Relaxed structures: β-Ga2O3/β-Al0.75In0.25GaO3 on β-Al0.75In0.5Ga0.75O3(−201)

Each layer is strained to the substrate's lattice, and an alloy is one ordered cell. In a superlattice, the layers' middles were held while the interfaces relaxed.

A superlattice of the two layers (Al9Ga36In3O72), relaxed in r2SCAN:
120
Lattice="15.0489 0 0 0 3.084 0 5.949 0 27.6961" pbc="T T T"
Ga 2.263 1.542 0.01
O 13.331 0 0.943
O 11.046 1.542 0.961
O 3.216 0 1.057
O 5.91 1.542 1.113
O 0.768 1.542 1.231
O 8.517 0 1.254
Ga 7.607 1.542 1.724
Ga 14.973 0 1.781
Ga 11.26 1.542 2.82
Ga 3.414 0 2.917
O 10.39 0 3.338
O 2.536 1.542 3.441
O 15.193 0 3.639
O 7.468 1.542 3.581
O 5.082 0 3.693
O 12.881 1.542 3.683
In 8.634 0 4.588
Al 13.548 0 4.624
Al 1.112 1.542 4.607
Al 5.764 1.542 4.605
O 1.78 0 5.568
O 6.687 0 5.625
O 14.512 1.542 5.564
O 9.457 1.542 5.715
O 12.088 0 5.825
O 4.325 1.542 5.799
Ga 11.169 1.542 6.306
Ga 3.464 0 6.351
Ga 14.772 1.542 7.419
Ga 6.915 0 7.489
O 13.91 0 7.953
O 6.054 1.542 8.043
O 3.662 0 8.228
O 10.996 1.542 8.17
O 8.586 0 8.288
O 16.39 1.542 8.292
Al 2.016 0 9.213
In 12.174 0 9.215
Al 4.634 1.542 9.239
Al 9.275 1.542 9.192
O 5.309 0 10.163
O 10.225 0 10.233
O 2.969 1.542 10.207
O 15.605 0 10.412
O 7.854 1.542 10.423
O 13.004 1.542 10.355
Ga 6.981 0 10.96
Ga 14.725 1.542 10.964
Ga 10.508 0 12.095
Ga 3.071 1.542 12.088
O 17.229 0 12.623
O 9.645 1.542 12.644
O 7.082 0 12.843
O 14.662 1.542 12.84
O 12.199 0 12.887
O 4.729 1.542 12.898
Al 5.412 0 13.816
Al 12.916 1.542 13.775
Ga 15.679 0 13.851
Ga 8.128 1.542 13.856
O 8.854 0 14.831
O 13.884 0 14.796
O 6.358 1.542 14.825
O 16.404 1.542 14.823
O 3.944 0 15.007
O 11.46 1.542 15.004
Ga 10.572 0 15.536
Ga 18.108 1.542 15.545
Ga 14.025 0 16.667
Ga 6.508 1.542 16.691
O 5.647 0 17.24
O 13.173 1.542 17.231
O 10.661 0 17.422
O 15.709 0 17.441
O 18.185 1.542 17.423
O 8.189 1.542 17.453
Ga 8.902 0 18.411
Ga 16.418 1.542 18.407
Ga 4.128 0 18.466
Ga 11.652 1.542 18.466
O 12.352 0 19.443
O 4.828 1.542 19.443
O 17.417 0 19.456
O 9.893 1.542 19.456
O 7.38 0 19.661
O 14.904 1.542 19.661
Ga 14.035 0 20.195
Ga 6.511 1.542 20.195
Ga 17.524 0 21.325
Ga 9.999 1.542 21.325
O 9.13 0 21.859
O 16.654 1.542 21.859
O 14.141 0 22.064
O 19.207 0 22.076
O 6.617 1.542 22.064
O 11.682 1.542 22.076
Ga 7.586 0 23.07
Ga 12.382 0 23.054
Ga 15.134 1.542 23.064
Ga 19.907 1.542 23.054
O 8.279 1.542 24.041
O 13.389 1.542 24.043
O 5.828 0 24.082
O 15.82 0 24.08
O 10.867 0 24.303
O 18.372 1.542 24.266
Ga 17.514 0 24.819
Ga 9.955 1.542 24.762
Ga 13.652 1.542 25.885
Ga 5.88 0 25.951
O 12.809 0 26.423
O 20.064 1.542 26.493
O 9.943 1.542 26.621
O 7.541 0 26.717
O 17.715 0 26.68
O 15.295 1.542 26.705
In 11.071 0 27.661
Ga 15.977 0 27.688
Al 18.636 1.542 27.678
